Relaxed structures from a DFT study of the As vacancy at the Ga core of the 90° Shockley partial in GaAs (F-43m)

They can include metastable forms and reference structures, such as a clean host or a free molecule. Learned potentials proposed many of the starting structures, and made any amorphous part.

The defect in the dipole's cell (As287Ga288, charge +1), relaxed in r2SCAN:
575
Lattice="19.6274 -19.6999 0.0151 21.968 19.6999 -0.0305 0 0 16.0337" pbc="T T T"
As 15.685 -13.529 0.009
Ga 18.008 -12.708 0.009
Ga 24.92 -12.697 0.005
As 10.979 -10.259 0.019
As 24.885 -10.25 0.004
As 17.97 -10.246 0.011
Ga 13.304 -9.401 0.014
Ga 20.292 -9.434 0.008
As 20.32 -6.975 0.012
As 27.201 -6.997 0.002
Ga 22.64 -6.156 0.007
Ga 29.503 -6.201 0.021
Ga 8.583 -6.141 0.004
Ga 15.688 -6.112 0.027
As 22.755 -3.696 0.008
As 29.559 -3.744 0.014
As 15.787 -3.647 0.044
Ga 25.076 -2.869 -0.002
Ga 18.158 -2.848 0.026
Ga 1.121 0.416 0.009
Ga 7.848 0.403 -0.002
Ga 20.783 0.423 0.027
As 35.453 2.826 0.001
As 21.122 2.868 0.01
As 14.393 3.054 -0.009
Ga 23.46 3.701 0.002
Ga 37.765 3.712 -0.016
Ga 16.674 3.783 0.005
As 30.602 6.099 0.029
As 16.72 6.21 0.007
As 23.575 6.156 0.002
Ga 32.94 6.949 -0.002
Ga 19.014 7.003 0.001
Ga 25.906 6.967 0.004
As 12.135 9.415 -0.012
As 19.025 9.446 0.004
As 25.941 9.428 -0.003
Ga 14.431 10.209 0.028
Ga 28.266 10.246 0.007
Ga 21.321 10.268 -0.006
As 21.279 12.721 -0.011
As 28.237 12.711 -0.014
Ga 16.688 13.467 -0.009
Ga 23.58 13.542 -0.018
Ga 18.851 16.801 -0.023
As 3.468 -0.416 0.057
As 18.425 -0.4 0.079
Ga 30.587 3.613 0.085
As 14.403 12.648 0.07
Ga 31.87 -3.015 0.215
Ga 14.025 0.661 0.162
Ga 11.669 0.888 0.607
As 32.432 -0.625 0.722
As 34.728 -0.615 1.737
As 12.178 -3.48 1.902
Ga 24.309 0.422 1.938
As 10.991 2.875 1.902
Ga 8.713 7 1.946
As 16.993 -16.814 2.007
Ga 19.299 -15.985 2.01
As 19.178 -13.532 2.009
As 26.066 -13.537 1.994
Ga 14.474 -12.746 2.014
Ga 21.485 -12.717 2.007
As 14.466 -10.26 2.012
As 21.443 -10.262 2.008
As 28.312 -10.268 1.99
Ga 30.617 -9.505 2.001
Ga 9.813 -9.415 2.026
Ga 16.802 -9.43 2.017
Ga 23.746 -9.44 2.008
As 30.604 -7.079 2.009
As 16.835 -6.958 2.027
As 23.768 -6.987 2.008
As 9.81 -6.92 2.01
Ga 26.073 -6.181 2.004
Ga 19.175 -6.149 2.018
Ga 12.145 -6.038 1.978
As 5.007 -3.686 2.012
As 19.292 -3.689 2.026
As 26.162 -3.724 2.002
Ga 35.105 -3.034 2.007
Ga 21.632 -2.862 2.009
Ga 28.465 -2.936 2.015
Ga 7.313 -2.803 1.998
Ga 14.643 -2.728 2.028
As 28.784 -0.479 1.95
As 21.947 -0.413 1.996
Ga 39.284 0.433 1.965
As 4.271 2.864 1.992
As 17.682 2.873 2.027
As 24.628 2.867 1.992
Ga 34.159 3.569 2.006
Ga 6.541 3.715 1.974
Ga 19.999 3.691 2.017
Ga 27.003 3.662 2
Ga 13.224 3.818 1.99
As 20.117 6.149 2.009
As 27.083 6.131 2.001
As 34.104 6.07 1.993
As 13.271 6.237 1.999
Ga 29.433 6.93 2.04
Ga 15.575 6.988 2.015
Ga 22.427 6.979 2.006
As 15.58 9.423 2.028
As 22.465 9.439 2.002
As 29.456 9.418 2.012
Ga 17.871 10.243 2.01
Ga 24.779 10.261 1.999
As 17.831 12.691 2.008
As 24.751 12.723 1.991
Ga 20.116 13.525 1.995
Ga 27.066 13.553 1.988
As 20.007 15.979 1.981
Ga 22.287 16.817 1.975
As 21.975 19.275 1.975
Ga 32.889 -6.3 2.116
Ga 4.674 0.416 2.05
Ga 17.285 0.43 2.105
As 31.71 2.768 2.137
As 32.852 -3.869 2.24
As 7.079 -0.354 2.165
As 14.88 -0.295 2.24
Ga 31.031 0.394 2.452
As 38.084 -0.427 3.907
Ga 27.636 0.4 3.904
Ga 35.698 0.415 3.876
As 9.872 6.225 3.937
As 20.46 -16.823 4.009
Ga 22.754 -16 4.009
As 15.681 -13.541 4.013
As 22.631 -13.549 4.008
Ga 18.005 -12.717 4.011
Ga 24.924 -12.733 4.003
As 10.978 -10.272 4.026
As 17.972 -10.257 4.014
As 24.872 -10.286 4.007
Ga 27.165 -9.486 3.999
Ga 13.299 -9.397 4.006
Ga 20.293 -9.441 4.012
As 27.158 -7.052 4.008
As 20.325 -6.984 4.014
As 13.318 -6.898 3.991
Ga 29.465 -6.335 4.013
Ga 22.64 -6.158 4.01
Ga 8.623 -6.118 4.026
Ga 15.676 -6.099 4.025
As 29.456 -3.92 4.003
As 36.238 -3.763 4.031
As 22.752 -3.703 4.008
As 8.549 -3.609 4.026
As 15.76 -3.629 4.035
Ga 10.969 -3.197 3.995
Ga 3.789 -2.88 4.012
Ga 25.068 -2.882 4.002
Ga 18.147 -2.843 4.025
As 3.477 -0.426 4.001
As 25.335 -0.428 3.976
Ga 1.151 0.423 3.985
Ga 20.824 0.42 4.018
As 28.145 2.823 4.026
As 7.653 2.891 3.981
As 14.261 2.899 3.995
As 21.14 2.867 4.011
As 35.423 2.858 3.994
Ga 16.566 3.695 4.028
Ga 23.475 3.694 4
Ga 37.762 3.7 3.974
Ga 9.88 3.797 3.965
As 16.674 6.149 4.022
As 23.586 6.155 4.004
Ga 32.94 6.933 4.007
Ga 12.153 7.031 4.002
Ga 18.976 6.965 4.012
Ga 25.916 6.971 4.003
As 19.01 9.417 4.01
As 25.953 9.439 4.001
As 12.132 9.455 4.009
Ga 14.442 10.203 4.04
Ga 21.307 10.251 4.006
Ga 28.282 10.262 4.01
As 21.272 12.707 3.999
As 28.261 12.741 3.997
Ga 16.689 13.487 4.02
Ga 23.572 13.531 3.994
As 23.461 15.986 3.982
Ga 18.854 16.821 3.978
As 18.453 -0.398 4.073
Ga 30.568 3.604 4.132
As 30.594 6.09 4.073
As 14.423 12.63 4.08
Ga 31.665 -3.044 4.244
Ga 8.43 0.511 4.159
Ga 13.482 0.522 4.261
As 31.147 -0.64 4.772
Ga 10.91 0.481 5.094
As 28.843 -0.626 5.764
As 34.777 -0.479 5.922
Ga 39.262 0.423 5.92
As 10.991 2.884 5.906
As 21.992 19.287 5.949
As 16.972 -16.821 6.011
Ga 19.287 -15.996 6.011
As 19.168 -13.54 6.017
As 26.07 -13.533 6.006
Ga 14.51 -12.703 6.017
Ga 21.478 -12.726 6.013
As 21.435 -10.27 6.017
As 28.316 -10.268 6.002
As 14.484 -10.233 6.007
Ga 23.738 -9.45 6.008
Ga 30.612 -9.48 6.032
Ga 9.812 -9.422 6.035
Ga 16.816 -9.42 6.015
As 30.602 -7.051 6.041
As 16.848 -6.957 6.012
As 23.754 -7 6.015
As 9.814 -6.931 6.035
Ga 26.059 -6.21 6.013
Ga 12.161 -6.09 6.018
Ga 19.184 -6.149 6.016
As 26.122 -3.763 6.014
As 4.996 -3.703 6.015
As 19.304 -3.693 6.014
As 12.211 -3.574 6.049
Ga 28.42 -3.03 5.988
Ga 21.642 -2.865 6.012
Ga 35.078 -2.943 6.017
Ga 14.641 -2.738 6.05
As 6.934 -0.379 5.964
As 21.955 -0.417 6.011
Ga 4.602 0.417 5.986
Ga 24.283 0.432 5.996
As 4.274 2.871 5.992
As 17.686 2.868 6.025
As 24.612 2.876 6.011
Ga 6.549 3.72 5.988
Ga 20.005 3.688 6.013
Ga 26.97 3.689 6.003
Ga 34.238 3.687 6.036
Ga 13.236 3.791 5.988
As 20.119 6.148 6.014
As 34.157 6.149 6.01
As 13.264 6.218 6.008
As 27.072 6.15 6.015
Ga 8.725 6.992 5.96
Ga 15.567 6.982 6.028
Ga 22.431 6.974 6.008
As 15.579 9.419 6.044
As 22.466 9.433 6.008
As 29.449 9.434 6.023
Ga 17.874 10.232 6.015
Ga 24.78 10.253 6.007
As 17.842 12.676 6.011
As 24.749 12.714 5.999
Ga 20.12 13.534 6.001
Ga 27.062 13.54 6.005
As 20.011 15.992 5.986
Ga 22.294 16.828 5.984
Ga 32.897 -6.288 6.095
Ga 7.292 -2.812 6.057
Ga 17.262 0.429 6.066
Ga 29.416 6.957 6.05
As 32.865 -3.854 6.174
As 14.846 -0.288 6.175
As 31.91 2.822 6.151
Ga 32.55 0.441 6.457
As 10.341 -0.363 7.523
As 25.491 -0.426 7.937
Ga 27.887 0.413 7.898
Ga 35.933 0.391 7.877
Ga 9.896 3.747 7.924
As 20.455 -16.824 8.012
Ga 22.75 -16.001 8.007
As 15.684 -13.529 8.025
As 22.638 -13.544 8.013
Ga 18.007 -12.708 8.024
Ga 24.923 -12.694 7.997
As 10.98 -10.264 8.042
As 17.969 -10.246 8.024
As 24.885 -10.248 8.011
Ga 13.311 -9.424 8.017
Ga 20.291 -9.434 8.021
Ga 27.187 -9.445 8.006
As 20.32 -6.974 8.025
As 27.2 -6.996 8.02
As 13.351 -6.946 8.002
Ga 22.639 -6.155 8.021
Ga 29.502 -6.2 8.038
Ga 8.594 -6.126 8.04
Ga 15.698 -6.129 8.018
As 36.229 -3.789 8.004
As 8.512 -3.667 8.043
As 15.811 -3.67 8.01
As 22.755 -3.694 8.02
As 29.557 -3.742 8.033
Ga 3.814 -2.863 8.027
Ga 18.177 -2.858 8.021
Ga 25.076 -2.868 8.013
Ga 10.804 -2.743 7.952
As 3.525 -0.406 8.023
As 18.501 -0.414 8.008
As 38.232 -0.433 7.955
Ga 1.159 0.42 8
Ga 8.032 0.398 7.985
Ga 20.831 0.422 7.999
As 35.452 2.827 8.017
As 7.655 2.866 7.986
As 21.137 2.87 8.018
As 28.182 2.851 7.984
As 14.366 3.019 8.009
Ga 23.469 3.704 8.014
Ga 37.765 3.713 7.999
Ga 16.644 3.766 8.029
As 30.601 6.097 8.048
As 9.859 6.187 7.954
As 16.718 6.198 8.03
As 23.58 6.16 8.017
Ga 32.939 6.947 8.017
Ga 12.14 7.003 8.008
Ga 19.01 6.999 8.021
Ga 25.909 6.971 8.02
As 12.133 9.428 8.012
As 19.027 9.445 8.022
As 25.945 9.433 8.016
Ga 14.431 10.215 8.048
Ga 21.323 10.269 8.013
Ga 28.27 10.253 8.028
As 21.283 12.724 8.007
As 28.247 12.72 8.012
Ga 16.688 13.47 8.009
Ga 23.585 13.547 8.004
As 23.479 16.004 7.991
Ga 18.851 16.802 7.993
Ga 30.585 3.612 8.102
As 14.404 12.653 8.088
Ga 31.868 -3.014 8.233
Ga 13.927 0.629 8.305
As 32.427 -0.625 8.741
Ga 11.689 0.601 9.308
As 34.725 -0.613 9.755
As 12.244 -3.573 9.879
Ga 24.317 0.423 9.95
As 10.986 2.913 9.916
As 16.995 -16.811 10.021
Ga 19.302 -15.982 10.02
As 19.178 -13.529 10.024
As 26.057 -13.509 9.993
Ga 14.475 -12.745 10.032
Ga 21.486 -12.715 10.017
As 14.466 -10.26 10.029
As 21.441 -10.259 10.023
As 28.312 -10.269 10.005
Ga 30.614 -9.498 10.024
Ga 9.814 -9.399 10.048
Ga 16.802 -9.429 10.031
Ga 23.745 -9.439 10.019
As 30.603 -7.073 10.029
As 16.834 -6.959 10.037
As 23.764 -6.985 10.025
As 9.828 -6.906 10.035
Ga 26.07 -6.179 10.021
Ga 12.173 -6.053 9.97
Ga 19.173 -6.15 10.031
As 5.028 -3.671 10.038
As 19.294 -3.689 10.035
As 26.156 -3.721 10.021
Ga 35.104 -3.032 10.024
Ga 21.635 -2.86 10.022
Ga 28.46 -2.934 10.033
Ga 14.685 -2.8 10.007
As 28.775 -0.477 9.97
As 21.961 -0.411 9.998
Ga 4.687 0.423 10.031
Ga 39.294 0.436 9.969
As 4.256 2.868 10
As 17.723 2.876 10.028
As 24.634 2.869 10.007
Ga 34.159 3.569 10.024
Ga 20.025 3.703 10.027
Ga 27.006 3.665 10.016
Ga 6.506 3.754 9.957
Ga 13.219 3.827 9.985
As 27.087 6.135 10.018
As 34.104 6.07 10.012
As 13.276 6.245 10.023
As 20.132 6.158 10.024
Ga 8.717 6.997 9.954
Ga 15.579 6.994 10.031
Ga 22.438 6.988 10.022
As 15.583 9.428 10.046
As 22.473 9.446 10.019
As 29.461 9.425 10.031
Ga 17.873 10.247 10.027
Ga 24.787 10.27 10.018
As 17.833 12.694 10.024
As 24.762 12.732 10.01
Ga 20.118 13.529 10.012
Ga 27.078 13.568 10.017
As 20.008 15.982 9.997
Ga 22.288 16.821 9.99
As 21.989 19.28 9.965
Ga 32.888 -6.297 10.135
Ga 7.347 -2.795 10.074
As 15.23 -0.396 10.093
As 7.083 -0.337 10.123
Ga 17.513 0.42 10.059
Ga 29.435 6.936 10.058
As 31.708 2.767 10.155
As 32.852 -3.867 10.258
Ga 31.024 0.394 10.47
As 11.777 -0.378 11.625
Ga 11.187 -2.755 11.935
As 38.095 -0.424 11.917
Ga 27.627 0.402 11.927
Ga 35.705 0.417 11.89
Ga 9.869 3.797 11.935
As 20.45 -16.823 12.023
Ga 22.742 -15.995 12.022
As 15.681 -13.535 12.033
As 22.626 -13.546 12.023
Ga 18.006 -12.712 12.029
Ga 24.917 -12.724 12.014
As 10.981 -10.269 12.043
As 24.868 -10.279 12.022
As 17.969 -10.249 12.035
Ga 27.165 -9.487 12.014
Ga 13.302 -9.389 12.026
Ga 20.291 -9.437 12.03
As 27.157 -7.052 12.024
As 20.317 -6.977 12.036
As 13.322 -6.9 12.007
Ga 29.463 -6.332 12.032
Ga 22.635 -6.156 12.03
Ga 15.679 -6.109 12.044
Ga 8.668 -6.009 12.04
As 29.454 -3.918 12.021
As 36.238 -3.762 12.046
As 22.744 -3.698 12.031
As 8.699 -3.5 12.039
Ga 3.781 -2.878 12.023
Ga 25.061 -2.878 12.022
Ga 18.162 -2.848 12.044
As 3.462 -0.422 11.984
As 25.321 -0.423 12.002
Ga 1.141 0.423 11.984
Ga 20.884 0.422 12.045
As 28.143 2.824 12.045
As 14.295 2.883 11.974
As 21.159 2.873 12.025
As 35.426 2.859 12.01
As 7.579 3.008 11.992
Ga 16.591 3.693 12.023
Ga 23.489 3.702 12.017
Ga 37.765 3.704 11.991
As 16.686 6.146 12.032
As 9.858 6.227 11.958
As 23.598 6.164 12.02
Ga 32.94 6.937 12.024
Ga 12.143 7.027 12.02
Ga 18.985 6.966 12.026
Ga 25.926 6.984 12.02
As 19.012 9.418 12.026
As 12.13 9.451 12.028
As 25.969 9.454 12.017
Ga 21.309 10.252 12.022
Ga 28.298 10.294 12.025
As 21.272 12.708 12.015
As 28.304 12.779 12.013
Ga 16.689 13.487 12.035
Ga 23.571 13.533 12.009
As 23.455 15.987 11.996
Ga 18.854 16.822 11.993
As 15.778 -3.644 12.053
As 18.544 -0.408 12.094
Ga 14.062 0.417 12.055
As 30.595 6.092 12.09
Ga 14.44 10.202 12.057
As 14.422 12.63 12.097
Ga 8.041 0.617 12.226
Ga 30.567 3.606 12.15
Ga 31.663 -3.042 12.262
As 31.145 -0.639 12.79
Ga 10.275 0.594 13.236
As 28.84 -0.624 13.782
As 34.782 -0.478 13.937
Ga 39.265 0.422 13.936
As 10.957 2.898 13.925
As 16.972 -16.822 14.029
Ga 19.286 -15.995 14.031
As 19.169 -13.539 14.036
As 26.05 -13.505 14.035
Ga 14.51 -12.693 14.04
Ga 21.479 -12.725 14.033
As 21.434 -10.269 14.036
As 28.313 -10.268 14.021
As 14.48 -10.219 14.035
Ga 23.738 -9.453 14.03
Ga 30.611 -9.481 14.048
Ga 9.814 -9.404 14.044
Ga 16.813 -9.411 14.042
As 23.753 -7.001 14.034
As 9.825 -6.912 14.04
As 16.839 -6.946 14.048
Ga 26.057 -6.21 14.031
Ga 12.168 -6.055 14.028
Ga 19.178 -6.142 14.044
As 26.12 -3.762 14.032
As 4.992 -3.707 14.02
As 12.232 -3.567 14.03
Ga 28.418 -3.029 14.006
Ga 21.635 -2.861 14.041
Ga 35.079 -2.942 14.034
Ga 7.291 -2.817 14.001
As 6.737 -0.405 14.037
Ga 4.46 0.412 14.033
Ga 24.275 0.434 14.034
As 4.238 2.874 14.016
As 17.705 2.874 14.033
As 24.61 2.878 14.034
Ga 13.243 3.729 13.981
Ga 20.02 3.692 14.025
Ga 26.969 3.692 14.023
Ga 6.498 3.759 14.02
As 13.261 6.174 14.007
As 20.126 6.151 14.029
As 27.074 6.154 14.033
As 34.159 6.151 14.026
Ga 8.716 6.993 13.978
Ga 15.56 6.968 14.034
Ga 22.436 6.976 14.023
As 22.468 9.434 14.024
As 29.454 9.441 14.037
Ga 17.87 10.226 14.029
Ga 24.782 10.253 14.02
As 17.839 12.671 14.027
As 24.747 12.712 14.012
Ga 20.116 13.532 14.016
Ga 27.06 13.539 14.006
As 20.006 15.99 14.002
Ga 22.288 16.828 13.998
As 21.995 19.289 13.963
As 30.602 -7.052 14.058
Ga 32.897 -6.288 14.111
As 19.293 -3.685 14.051
Ga 14.647 -2.788 14.081
As 21.944 -0.412 14.07
Ga 17.364 0.428 14.082
Ga 34.241 3.688 14.052
Ga 29.418 6.964 14.066
As 15.575 9.408 14.057
As 32.866 -3.854 14.19
As 14.991 -0.344 14.167
As 31.912 2.823 14.167
Ga 32.553 0.442 14.472
As 10.089 -0.458 15.511
Ga 10.788 -2.8 15.915
Ga 27.888 0.414 15.918
Ga 35.937 0.39 15.894
Ga 9.883 3.765 15.945
As 20.447 -16.825 16.039
Ga 22.741 -16 16.04
As 22.634 -13.544 16.038
Ga 27.186 -9.446 16.024
As 13.335 -6.911 16.032
As 36.229 -3.791 16.021
As 8.486 -3.683 16.021
Ga 3.801 -2.869 16.032
As 25.493 -0.427 15.963
As 38.237 -0.434 15.974
As 7.638 2.876 15.994
As 28.182 2.852 16.002
As 9.853 6.196 15.979
Ga 12.146 6.986 16.01
As 23.469 15.997 16.004
